Relaxed structures from a DFT study of Mn substituting for Si at the (110) twin boundary in MnP-type NiSi

They can include metastable forms and reference structures, such as a clean host or a free molecule. Learned potentials proposed many of the starting structures, and made any amorphous part.

A slab (MnNi72Si71, net moment 4.1 μB), relaxed in r2SCAN with the first 24 atoms held:
144
Lattice="5.5689 6.1081 0 -5.5689 6.1081 0 0 0 37.12" pbc="T T F"
Si -1.821 2.359 17.306
Si -1.821 8.467 17.306
Ni 0.339 1.717 17.931
Ni -2.386 4.613 17.909
Ni 3.183 4.613 17.909
Ni 0.339 7.825 17.931
Si 1.032 3.9 18.268
Si 1.032 10.008 18.268
Si -3.737 6.305 18.835
Si 1.832 6.305 18.835
Ni -0.304 5.476 19.248
Ni -3.089 8.527 19.225
Ni 2.48 8.527 19.225
Ni -0.304 11.584 19.248
Si -0.96 3.261 19.644
Si -0.96 9.369 19.644
Si -1.754 6.962 20.218
Si 3.815 6.962 20.218
Ni -2.452 4.786 20.535
Ni 3.117 4.786 20.535
Ni 0.395 1.574 20.56
Ni 0.395 7.682 20.56
Si -4.607 5.432 21.175
Si 0.962 5.431 21.175
Si -1.732 5.835 6.563
Mn 0.901 6.238 6.743
Ni -0.018 0.408 6.765
Si 3.384 5.691 6.94
Si 0.494 2.535 7.049
Ni -2.462 3.683 6.975
Ni -1.021 8.007 7.043
Si 1.042 8.842 7.073
Si -3.971 5.186 7.525
Ni 2.097 3.956 7.707
Ni -0.361 4.443 8.019
Ni -3.263 7.341 7.997
Ni -0.488 10.469 8.004
Ni 2.514 7.503 8.217
Si -0.859 6.577 8.733
Si 4.676 6.789 8.74
Si -1.783 3.032 9.032
Si -1.937 9.022 8.965
Ni 0.312 8.395 9.443
Ni 0.409 2.393 9.541
Ni -2.524 5.25 9.455
Ni 3.183 5.296 9.542
Si 1.006 4.634 9.847
Si 0.839 10.637 9.942
Si -3.689 6.994 10.365
Si 1.864 6.992 10.371
Ni 2.449 3.149 10.928
Ni -0.339 6.265 10.913
Ni 5.249 6.267 10.908
Ni 2.422 9.25 10.887
Si -0.941 2.407 11.406
Si -0.95 8.523 11.366
Si -1.885 4.854 11.748
Si 3.717 4.86 11.776
Ni 0.343 4.11 12.201
Ni -2.435 7.104 12.343
Ni 3.13 7.113 12.341
Ni 0.341 10.215 12.253
Si -4.616 6.377 12.787
Si 0.945 6.372 12.789
Si 1.845 2.711 13.173
Si 1.851 8.821 13.17
Ni -0.331 1.983 13.678
Ni -3.113 4.96 13.707
Ni 2.453 4.96 13.699
Ni -0.33 8.087 13.665
Si -0.915 4.237 14.129
Si -0.923 10.345 14.15
Si -1.83 6.658 14.606
Si 3.735 6.657 14.61
Ni -5.214 5.936 15.044
Ni 0.355 5.938 15.041
Ni -2.429 2.814 15.067
Ni -2.432 8.922 15.072
Si 0.945 2.056 15.611
Si 0.942 8.165 15.608
Si -3.675 4.531 15.969
Si 1.893 4.534 15.966
Ni -0.319 3.789 16.373
Ni -0.318 9.899 16.38
Ni -3.122 6.759 16.518
Ni 2.445 6.762 16.522
Si -0.886 6.076 17
Si 4.683 6.076 17.003
Si 1.898 3.034 21.467
Si 1.897 9.142 21.468
Ni -0.342 3.723 21.957
Ni -0.342 9.832 21.956
Ni -3.105 6.86 22.112
Ni 2.464 6.86 22.113
Si -0.891 1.494 22.507
Si -0.891 7.603 22.507
Si -1.838 5.128 22.864
Si 3.731 5.129 22.864
Ni -2.436 2.901 23.431
Ni -5.216 5.882 23.408
Ni 0.353 5.882 23.407
Ni -2.436 9.009 23.43
Si 0.953 3.627 23.864
Si 0.953 9.735 23.864
Si -3.719 7.315 24.341
Si 1.85 7.315 24.341
Ni -0.333 1.935 24.758
Ni -3.113 5.061 24.791
Ni 2.456 5.061 24.791
Ni -0.333 8.043 24.758
Si -0.927 5.798 25.323
Si 4.642 5.799 25.324
Si -1.86 3.339 25.685
Si -1.86 9.447 25.684
Ni 0.35 4.075 26.117
Ni 0.35 10.184 26.116
Ni -2.436 7.199 26.231
Ni 3.133 7.199 26.232
Si 0.909 1.816 26.721
Si 0.908 7.924 26.721
Si -3.727 5.486 27.081
Si 1.841 5.486 27.081
Ni 2.439 3.238 27.599
Ni -0.317 6.19 27.611
Ni 5.253 6.191 27.612
Ni 2.439 9.346 27.6
Si -0.971 3.975 27.994
Si -0.971 10.083 27.993
Si -1.796 7.627 28.52
Si 3.774 7.628 28.521
Ni 0.311 2.349 28.91
Ni -2.43 5.444 28.912
Ni 3.139 5.446 28.91
Ni 0.31 8.457 28.91
Si -4.502 6.296 29.512
Si 1.067 6.296 29.511
Si 1.751 3.905 29.874
Si 1.749 10.013 29.875
Ni -0.297 4.685 30.008
Ni -0.298 10.794 30.007
Ni -3.199 7.905 30.16
Ni 2.369 7.905 30.16
Si -1.513 3.047 30.623
Si -1.51 9.153 30.623

A slab (MnNi72Si71, net moment 4.4 μB), relaxed in r2SCAN with the first 24 atoms held:
144
Lattice="5.5689 6.1081 0 -5.5689 6.1081 0 0 0 37.12" pbc="T T F"
Si -1.821 2.359 17.306
Si -1.821 8.467 17.306
Ni 0.339 1.717 17.931
Ni -2.386 4.613 17.909
Ni 3.183 4.613 17.909
Ni 0.339 7.825 17.931
Si 1.032 3.9 18.268
Si 1.032 10.008 18.268
Si -3.737 6.305 18.835
Si 1.832 6.305 18.835
Ni -0.304 5.476 19.248
Ni -3.089 8.527 19.225
Ni 2.48 8.527 19.225
Ni -0.304 11.584 19.248
Si -0.96 3.261 19.644
Si -0.96 9.369 19.644
Si -1.754 6.962 20.218
Si 3.815 6.962 20.218
Ni -2.452 4.786 20.535
Ni 3.117 4.786 20.535
Ni 0.395 1.574 20.56
Ni 0.395 7.682 20.56
Si -4.607 5.432 21.175
Si 0.962 5.431 21.175
Si -1.678 5.716 6.491
Si 3.891 5.716 6.491
Ni 0.267 0.667 6.888
Ni -2.467 3.628 6.942
Ni 3.103 3.628 6.942
Ni 0.267 6.775 6.888
Si 0.972 2.784 7.088
Si 0.972 8.892 7.088
Si -3.855 5.219 7.542
Si 1.714 5.219 7.543
Ni -3.097 7.356 8.02
Ni 2.472 7.356 8.02
Ni -0.347 4.449 8.071
Ni -0.347 10.557 8.071
Si -0.967 6.74 8.692
Si 4.602 6.74 8.691
Si -1.86 2.969 8.978
Si -1.86 9.077 8.978
Ni 0.361 2.301 9.463
Ni -2.452 5.244 9.475
Ni 3.117 5.244 9.476
Ni 0.361 8.409 9.463
Si 0.935 4.536 9.973
Si 0.935 10.644 9.973
Si -3.681 6.994 10.336
Si 1.888 6.994 10.335
Ni 2.45 3.13 10.918
Ni -0.332 6.241 10.872
Ni 5.237 6.242 10.872
Ni 2.45 9.238 10.918
Si -0.926 2.395 11.378
Si -0.926 8.503 11.378
Si -1.857 4.844 11.763
Si 3.712 4.844 11.763
Ni 0.348 4.104 12.251
Ni -2.438 7.095 12.316
Ni 3.131 7.095 12.316
Ni 0.348 10.212 12.251
Si -4.627 6.37 12.77
Si 0.942 6.37 12.77
Si 1.856 2.697 13.176
Si 1.856 8.806 13.176
Ni -0.329 1.974 13.664
Ni -3.115 4.958 13.697
Ni 2.454 4.958 13.698
Ni -0.329 8.083 13.664
Si -0.923 4.232 14.151
Si -0.923 10.34 14.151
Si -1.835 6.657 14.597
Si 3.734 6.657 14.596
Ni -5.215 5.936 15.036
Ni 0.354 5.937 15.037
Ni -2.43 2.811 15.074
Ni -2.431 8.919 15.074
Si 0.942 2.056 15.608
Si 0.942 8.165 15.608
Si -3.677 4.532 15.966
Si 1.892 4.533 15.966
Ni -0.319 3.791 16.38
Ni -0.319 9.899 16.379
Ni -3.122 6.759 16.514
Ni 2.447 6.76 16.512
Si -0.886 6.076 16.999
Si 4.683 6.076 16.999
Si 1.9 3.033 21.477
Si 1.895 9.146 21.465
Ni -0.332 3.716 21.973
Ni -0.349 9.833 21.951
Ni -3.103 6.859 22.119
Ni 2.461 6.867 22.098
Si -0.895 1.491 22.506
Si -0.896 7.609 22.514
Si -1.826 5.129 22.857
Si 3.715 5.127 22.866
Ni -2.432 2.9 23.431
Ni -5.213 5.886 23.395
Ni 0.353 5.888 23.401
Ni -2.438 9.012 23.443
Si 0.947 9.725 23.85
Si 0.961 3.64 23.893
Si 1.84 7.316 24.326
Si -3.7 7.309 24.36
Ni -0.319 1.946 24.755
Ni -3.106 5.052 24.762
Ni 2.444 5.066 24.819
Ni -0.347 8.043 24.771
Si 4.607 5.796 25.266
Si -0.891 5.796 25.35
Si -1.802 3.376 25.68
Si -1.901 9.429 25.729
Ni 0.301 10.167 26.075
Ni 0.394 4.091 26.201
Ni 3.133 7.228 26.194
Ni -2.425 7.176 26.28
Si 0.927 1.848 26.722
Si 0.944 7.952 26.707
Si -3.838 5.501 26.948
Si 1.942 5.474 27.188
Ni 5.167 6.2 27.511
Ni 2.469 9.388 27.531
Ni -0.228 6.229 27.612
Ni 2.479 3.226 27.682
Si -0.928 4.022 28.097
Si -0.897 10.075 28.055
Si 3.692 7.612 28.472
Si -1.685 7.652 28.557
Ni -2.526 5.55 28.663
Ni 0.225 2.229 28.895
Ni 0.445 8.416 28.946
Ni 3.183 5.362 29.112
Si -4.619 6.206 29.414
Si 1.189 6.332 29.598
Si -3.58 3.933 29.828
Ni -3.251 7.766 30.04
Ni -0.721 5.289 30.061
Ni -0.127 10.584 30.127
Ni 2.564 7.978 30.289
Mn 1.287 3.92 30.356
Si -1.888 9.403 30.399
Si -1.134 3.134 30.592

A slab (MnNi72Si71, net moment 4.3 μB), relaxed in r2SCAN with the first 24 atoms held:
144
Lattice="5.5689 6.1081 0 -5.5689 6.1081 0 0 0 37.12" pbc="T T F"
Si -1.821 2.359 17.306
Si -1.821 8.467 17.306
Ni 0.339 1.717 17.931
Ni -2.386 4.613 17.909
Ni 3.183 4.613 17.909
Ni 0.339 7.825 17.931
Si 1.032 3.9 18.268
Si 1.032 10.008 18.268
Si -3.737 6.305 18.835
Si 1.832 6.305 18.835
Ni -0.304 5.476 19.248
Ni -3.089 8.527 19.225
Ni 2.48 8.527 19.225
Ni -0.304 11.584 19.248
Si -0.96 3.261 19.644
Si -0.96 9.369 19.644
Si -1.754 6.962 20.218
Si 3.815 6.962 20.218
Ni -2.452 4.786 20.535
Ni 3.117 4.786 20.535
Ni 0.395 1.574 20.56
Ni 0.395 7.682 20.56
Si -4.607 5.432 21.175
Si 0.962 5.431 21.175
Si -1.678 5.714 6.491
Si 3.891 5.714 6.491
Ni 0.267 0.665 6.888
Ni -2.466 3.626 6.942
Ni 3.103 3.626 6.942
Ni 0.268 6.773 6.888
Si 0.972 2.782 7.088
Si 0.972 8.89 7.088
Si -3.854 5.217 7.542
Si 1.715 5.217 7.542
Ni -3.097 7.354 8.02
Ni 2.472 7.354 8.02
Ni -0.347 4.447 8.071
Ni -0.347 10.555 8.071
Si -0.966 6.738 8.691
Si 4.603 6.738 8.691
Si -1.859 2.967 8.978
Si -1.859 9.075 8.978
Ni 0.361 2.299 9.463
Ni -2.452 5.243 9.476
Ni 3.117 5.242 9.475
Ni 0.361 8.407 9.463
Si 0.935 4.534 9.973
Si 0.935 10.642 9.973
Si -3.68 6.992 10.335
Si 1.889 6.992 10.335
Ni 2.45 3.128 10.917
Ni -0.332 6.24 10.872
Ni 5.237 6.24 10.872
Ni 2.45 9.236 10.918
Si -0.926 2.393 11.378
Si -0.926 8.501 11.378
Si -1.857 4.843 11.762
Si 3.712 4.843 11.763
Ni 0.348 4.103 12.25
Ni -2.438 7.093 12.316
Ni 3.131 7.093 12.316
Ni 0.348 10.211 12.251
Si -4.627 6.369 12.77
Si 0.943 6.368 12.77
Si 1.857 2.696 13.176
Si 1.857 8.804 13.176
Ni -0.329 1.973 13.664
Ni -3.115 4.957 13.697
Ni 2.454 4.957 13.698
Ni -0.328 8.081 13.664
Si -0.923 4.231 14.151
Si -0.923 10.339 14.151
Si -1.835 6.656 14.596
Si 3.734 6.657 14.596
Ni -5.215 5.935 15.036
Ni 0.354 5.936 15.037
Ni -2.43 2.81 15.074
Ni -2.43 8.918 15.074
Si 0.942 2.055 15.608
Si 0.942 8.164 15.607
Si -3.677 4.532 15.965
Si 1.892 4.532 15.965
Ni -0.319 3.79 16.379
Ni -0.318 9.898 16.38
Ni -3.121 6.759 16.512
Ni 2.448 6.759 16.514
Si -0.886 6.076 17
Si 4.683 6.076 16.999
Si 1.898 3.035 21.476
Si 1.894 9.146 21.477
Ni -0.34 3.721 21.957
Ni -0.341 9.833 21.971
Ni -3.107 6.865 22.104
Ni 2.461 6.867 22.103
Si -0.9 1.496 22.505
Si -0.894 7.616 22.517
Si -1.842 5.128 22.848
Si 3.722 5.131 22.871
Ni -2.438 2.907 23.441
Ni -5.221 5.88 23.402
Ni 0.358 5.896 23.381
Ni -2.433 9.012 23.451
Si 0.961 3.641 23.866
Si 0.939 9.735 23.895
Si -3.73 7.315 24.324
Si 1.837 7.325 24.329
Ni -0.332 1.946 24.747
Ni -3.117 5.059 24.782
Ni 2.457 5.069 24.811
Ni -0.336 8.053 24.802
Si -0.944 5.779 25.241
Si 4.648 5.796 25.319
Si -1.829 3.367 25.712
Si -1.878 9.466 25.731
Ni 0.367 4.083 26.111
Ni -2.436 7.217 26.195
Ni 3.144 7.213 26.183
Ni 0.337 10.201 26.185
Si 0.936 1.816 26.689
Si 0.956 7.965 26.761
Si -3.665 5.491 27.084
Si 1.843 5.515 27.143
Ni -0.341 6.23 27.396
Ni 5.256 6.177 27.599
Ni 2.474 9.399 27.608
Ni 2.426 3.24 27.662
Si -0.82 4.021 28.08
Si -1.018 10.132 28.08
Si 3.672 7.647 28.367
Si -1.689 7.633 28.482
Ni 0.327 2.149 28.878
Ni -2.301 5.47 28.935
Ni 0.369 8.577 28.964
Ni 3.022 5.392 29.079
Si -4.38 6.198 29.475
Mn 0.434 6.059 29.756
Si 1.528 3.772 29.917
Si 1.927 9.936 30.036
Ni -1.461 3.23 30.077
Ni 2.342 7.657 30.122
Ni -3.13 7.876 30.117
Ni -0.279 10.854 30.136
Si 4.444 6.853 30.537
Si -1.386 9.056 30.585

A slab (MnNi72Si71, net moment 4.4 μB), relaxed in r2SCAN with the first 24 atoms held:
144
Lattice="5.5689 6.1081 0 -5.5689 6.1081 0 0 0 37.12" pbc="T T F"
Si -1.821 2.359 17.306
Si -1.821 8.467 17.306
Ni 0.339 1.717 17.931
Ni -2.386 4.613 17.909
Ni 3.183 4.613 17.909
Ni 0.339 7.825 17.931
Si 1.032 3.9 18.268
Si 1.032 10.008 18.268
Si -3.737 6.305 18.835
Si 1.832 6.305 18.835
Ni -0.304 5.476 19.248
Ni -3.089 8.527 19.225
Ni 2.48 8.527 19.225
Ni -0.304 11.584 19.248
Si -0.96 3.261 19.644
Si -0.96 9.369 19.644
Si -1.754 6.962 20.218
Si 3.815 6.962 20.218
Ni -2.452 4.786 20.535
Ni 3.117 4.786 20.535
Ni 0.395 1.574 20.56
Ni 0.395 7.682 20.56
Si -4.607 5.432 21.175
Si 0.962 5.431 21.175
Si -1.701 5.746 6.587
Ni 0.353 0.82 6.948
Ni 0.297 6.773 6.893
Ni 3.201 3.624 6.982
Ni -2.517 3.661 6.981
Si 1.12 2.888 7.127
Si 0.868 8.951 7.132
Si -3.909 5.256 7.545
Si 1.867 5.299 7.502
Ni -0.29 4.47 8.044
Ni -3.035 7.364 8.06
Ni 2.377 7.48 8.157
Ni -0.362 10.648 8.192
Si 4.503 6.736 8.557
Si -0.903 6.774 8.72
Si -1.815 3.004 8.973
Si -1.851 9.124 9.036
Ni 0.362 2.301 9.417
Ni -2.428 5.261 9.464
Ni 3.096 5.285 9.528
Ni 0.348 8.469 9.551
Si 0.934 4.553 9.955
Si 0.984 10.675 9.995
Si -3.674 7.015 10.333
Si 1.854 7.004 10.382
Ni 5.239 6.249 10.813
Ni 2.435 3.153 10.943
Ni -0.334 6.255 10.895
Ni 2.475 9.245 10.916
Si -0.899 2.385 11.358
Si -0.955 8.513 11.418
Si -1.847 4.848 11.758
Si 3.726 4.859 11.775
Ni 0.348 4.105 12.244
Ni 0.356 10.21 12.247
Ni -2.449 7.095 12.329
Ni 3.144 7.1 12.306
Si -4.643 6.364 12.746
Si 0.945 6.373 12.787
Si 1.847 2.698 13.184
Si 1.865 8.801 13.177
Ni -0.329 1.972 13.659
Ni -3.117 4.956 13.684
Ni 2.455 4.959 13.703
Ni -0.328 8.084 13.683
Si -0.922 4.233 14.146
Si -0.923 10.34 14.149
Si -1.839 6.651 14.601
Si 3.734 6.661 14.591
Ni -5.216 5.935 15.03
Ni 0.352 5.936 15.045
Ni -2.427 2.814 15.078
Ni -2.432 8.916 15.076
Si 0.939 2.054 15.605
Si 0.948 8.163 15.615
Si -3.676 4.536 15.961
Si 1.891 4.529 15.967
Ni -0.319 3.791 16.381
Ni -0.317 9.898 16.376
Ni -3.126 6.76 16.517
Ni 2.451 6.756 16.514
Si -0.889 6.078 17.002
Si 4.686 6.075 16.997
Si 1.901 3.033 21.469
Si 1.894 9.144 21.461
Ni -0.337 3.722 21.956
Ni -0.345 9.833 21.952
Ni -3.104 6.859 22.12
Ni 2.464 6.858 22.109
Si -0.888 1.49 22.504
Si -0.89 7.603 22.51
Si -1.835 5.127 22.859
Si 3.73 5.128 22.865
Ni -2.432 2.901 23.417
Ni -5.212 5.883 23.412
Ni 0.35 5.877 23.416
Ni -2.433 9.01 23.436
Si 0.963 3.626 23.862
Si 0.953 9.731 23.854
Si 1.843 7.32 24.328
Si -3.708 7.313 24.357
Ni -0.321 1.932 24.751
Ni -3.109 5.058 24.781
Ni 2.458 5.064 24.797
Ni -0.341 8.044 24.761
Si -0.92 5.812 25.348
Si 4.635 5.795 25.316
Si -1.83 3.349 25.65
Si -1.873 9.446 25.705
Ni 0.372 4.097 26.116
Ni 0.336 10.181 26.104
Ni 3.132 7.2 26.203
Ni -2.435 7.198 26.262
Si 0.9 1.838 26.74
Si 0.912 7.918 26.709
Si -3.756 5.498 27.034
Si 1.884 5.488 27.127
Ni 2.44 9.366 27.528
Ni 2.44 3.244 27.646
Ni 5.239 6.195 27.615
Ni -0.282 6.198 27.651
Si -0.958 3.958 27.987
Si -0.944 10.075 28.022
Si 3.71 7.65 28.439
Si -1.756 7.669 28.556
Ni -2.42 5.491 28.811
Ni 0.371 8.45 28.909
Ni 0.25 2.287 28.954
Ni 3.164 5.403 29.037
Si -4.438 6.227 29.487
Si 1.044 6.283 29.593
Si 1.937 9.949 29.838
Si 1.631 3.888 29.89
Ni -0.4 4.705 30.006
Ni -0.168 10.664 30.055
Ni 2.442 7.818 30.199
Ni -3.221 7.924 30.165
Si -1.629 9.285 30.716
Si -1.463 3.043 30.911
Mn 4.626 6.735 30.86
